Relaxed crystal structures

PbTa2O6 (Pnma), relaxed in r2SCAN:
{"group": "Pnma", "cell": {"a": 11.06, "b": 7.656, "c": 5.704}, "sites": [["Pb", "4c", 0.0354, 0.25, 0.0348], ["Ta", "8d", 0.1434, 0.5035, 0.5347], ["O", "4c", 0.1469, 0.25, 0.4721], ["O", "4c", 0.3683, 0.25, 0.1326], ["O", "8d", 0.023, 0.5341, 0.2858], ["O", "8d", 0.2155, 0.0463, 0.8519]]}

GeNb2O6 (Pnma), relaxed in r2SCAN:
{"group": "Pnma", "cell": {"a": 11.233, "b": 7.803, "c": 5.625}, "sites": [["Ge", "4c", 0.0129, 0.25, 0.1535], ["Nb", "8d", 0.1427, 0.5035, 0.5035], ["O", "4c", 0.1342, 0.25, 0.4223], ["O", "4c", 0.3781, 0.25, 0.1135], ["O", "8d", 0.0141, 0.5126, 0.2782], ["O", "8d", 0.2306, 0.0534, 0.8025]]}

Sn2Ta2O7 (Fd-3m), relaxed in r2SCAN:
{"group": "Fd-3m", "origin": 2, "cell": {"a": 10.629}, "sites": [["Sn", "16d", 0.5, 0.5, 0.5], ["Ta", "16c", 0, 0, 0], ["O", "48f", 0.3123, 0.125, 0.125], ["O", "8b", 0.375, 0.375, 0.375]]}

SrNb2O6 (Pnma), relaxed in r2SCAN:
{"group": "Pnma", "cell": {"a": 11.098, "b": 7.618, "c": 5.626}, "sites": [["Sr", "4c", 0.0392, 0.25, 0.0365], ["Nb", "8d", 0.1439, 0.5067, 0.527], ["O", "4c", 0.1454, 0.25, 0.4743], ["O", "4c", 0.3713, 0.25, 0.1439], ["O", "8d", 0.0274, 0.5345, 0.2811], ["O", "8d", 0.2122, 0.0494, 0.8626]]}

SnSb2O6 (Pnma), no spin, relaxed in r2SCAN:
{"group": "Pnma", "cell": {"a": 11.028, "b": 7.685, "c": 5.664}, "sites": [["Sn", "4c", 0.033, 0.25, 0.0862], ["Sb", "8d", 0.1415, 0.5, 0.5461], ["O", "4c", 0.1427, 0.25, 0.4442], ["O", "4c", 0.3744, 0.25, 0.143], ["O", "8d", 0.0203, 0.5258, 0.2819], ["O", "8d", 0.2185, 0.0524, 0.85]]}

PbSb2O6 (Pnma), no spin, relaxed in r2SCAN:
{"group": "Pnma", "cell": {"a": 10.951, "b": 7.611, "c": 5.74}, "sites": [["Pb", "4c", 0.0382, 0.25, 0.0462], ["Sb", "8d", 0.1419, 0.5012, 0.5454], ["O", "4c", 0.1479, 0.25, 0.4524], ["O", "4c", 0.368, 0.25, 0.1424], ["O", "8d", 0.0207, 0.5346, 0.2861], ["O", "8d", 0.2146, 0.052, 0.8538]]}

GeSb2O6 (Pnma), no spin, relaxed in r2SCAN:
{"group": "Pnma", "cell": {"a": 11.056, "b": 7.711, "c": 5.481}, "sites": [["Ge", "4c", 0.0314, 0.25, 0.1264], ["Sb", "8d", 0.14, 0.4996, 0.5511], ["O", "4c", 0.1373, 0.25, 0.4385], ["O", "4c", 0.382, 0.25, 0.1533], ["O", "8d", 0.0211, 0.5196, 0.2737], ["O", "8d", 0.2207, 0.0565, 0.8548]]}

PbNb2O6 (Pnma), relaxed in r2SCAN:
{"group": "Pnma", "cell": {"a": 11.107, "b": 7.63, "c": 5.703}, "sites": [["Pb", "4c", 0.0348, 0.25, 0.0311], ["Nb", "8d", 0.1448, 0.5058, 0.5264], ["O", "4c", 0.1465, 0.25, 0.4774], ["O", "4c", 0.3695, 0.25, 0.139], ["O", "8d", 0.0264, 0.5354, 0.2848], ["O", "8d", 0.2136, 0.0469, 0.8564]]}

SnTa2O6 (Pnma), relaxed in r2SCAN:
{"group": "Pnma", "cell": {"a": 11.173, "b": 7.744, "c": 5.722}, "sites": [["Sn", "4c", 0.0247, 0.25, 0.103], ["Ta", "8d", 0.1421, 0.5006, 0.5326], ["O", "4c", 0.14, 0.25, 0.4521], ["O", "4c", 0.3727, 0.25, 0.1249], ["O", "8d", 0.0167, 0.5197, 0.2838], ["O", "8d", 0.2293, 0.0471, 0.8221]]}

GeTa2O6 (Pnma), relaxed in r2SCAN:
{"group": "Pnma", "cell": {"a": 11.181, "b": 7.789, "c": 5.627}, "sites": [["Ge", "4c", 0.0282, 0.25, 0.1544], ["Ta", "8d", 0.1396, 0.4982, 0.5546], ["O", "4c", 0.1326, 0.25, 0.4535], ["O", "4c", 0.3788, 0.25, 0.14], ["O", "8d", 0.0159, 0.5119, 0.2796], ["O", "8d", 0.2382, 0.0526, 0.8195]]}

SnNb2O6 (Pnma), relaxed in r2SCAN:
{"group": "Pnma", "cell": {"a": 11.212, "b": 7.72, "c": 5.667}, "sites": [["Sn", "4c", 0.0229, 0.25, 0.0964], ["Nb", "8d", 0.1439, 0.5033, 0.5193], ["O", "4c", 0.1413, 0.25, 0.4497], ["O", "4c", 0.3746, 0.25, 0.1308], ["O", "8d", 0.0215, 0.5231, 0.2814], ["O", "8d", 0.2225, 0.0483, 0.8334]]}
